Relaxed surfaces of SrMoO3 (Pm-3m)

Miller indices refer to the conventional cell with roughly a = 4.0 Å. A slab's termination, or an adsorbate's site, needn't be the most stable one. Unless it was free, the lattice is the bulk crystal's, which may come from another functional.

A (221) slab (16 Mo, 48 O and 16 Sr atoms, net moment 0.9 μB), relaxed in r2SCAN with the first 26 atoms held:
80
Lattice="8.9269 0 0 3.5042 10.6927 0 0 0 26.0149" pbc="T T F"
O 7.175 2.141 11.681
Mo 3.587 4.814 11.681
O 8.051 4.814 11.681
O 8.927 7.488 11.681
Mo 5.34 10.161 11.681
O 9.803 10.161 11.681
Sr 4.505 1.553 12.344
O 5.381 4.227 12.344
Sr 6.257 6.9 12.344
O 7.133 9.573 12.344
O 1.835 0.965 13.007
O 2.711 3.639 13.007
Mo 7.175 3.639 13.007
O 3.587 6.312 13.007
O 4.463 8.985 13.007
Mo 8.927 8.985 13.007
Sr 8.092 0.378 13.671
O 8.969 3.051 13.671
Sr 9.845 5.724 13.671
O 10.721 8.397 13.671
Mo 1.835 2.463 14.334
O 6.299 2.463 14.334
O 7.175 5.136 14.334
Mo 3.587 7.809 14.334
O 8.051 7.809 14.334
O 8.927 10.483 14.334
O 2.386 3.276 7.217
O 4.377 7.784 7.848
O 3.005 0.316 8.019
Mo 9.758 2.74 8.162
O 5.359 5.299 8.228
Sr 2.861 5.331 8.333
Sr 4.172 10.139 8.391
Mo 2.823 1.907 8.917
O 8.155 1.712 9.034
Mo 5.432 6.96 9.041
O 9.029 4.291 9.164
O 10.023 6.944 9.166
O 10.727 9.784 9.227
Sr 6.415 3.67 9.624
O 7.214 6.729 9.645
Sr 7.95 9.548 9.631
O 5.52 1.247 9.766
O 3.507 3.457 10.121
O 5.411 8.785 10.193
Mo 7.173 0.611 10.268
Mo 9.023 5.976 10.319
O 4.359 6.293 10.465
O 2.814 0.836 10.595
O 0.034 0.069 11.054
Sr 11.472 8.103 11.065
O 10.665 5.362 11.186
Sr 9.79 2.751 11.281
O 3.646 1.825 14.825
Sr 6.32 9.881 14.756
Sr 4.626 4.548 14.924
O 5.404 7.24 14.967
O 3.595 9.514 15.417
O 2.13 4.153 15.555
Mo 5.346 1.284 15.7
Mo 7.164 6.709 15.742
O 2.782 6.785 15.79
O 1.106 1.332 15.863
O 7.018 0.762 16.32
O 9.081 6.301 16.356
Sr 10.071 8.919 16.383
Sr 7.689 3.293 16.492
O 5.142 2.78 16.792
O 6.321 5.478 16.823
O 4.286 0.102 16.856
Mo 10.584 5.327 16.972
O 7.033 8.193 16.984
Mo 4.219 10.412 17.102
Sr 2.764 2.482 17.63
Sr 4.582 7.159 17.626
O 9.617 3.984 17.77
Mo 6.325 9.913 17.88
O 3.156 9.206 17.993
O 3.017 5.356 18.136
O 1.863 0.588 18.795
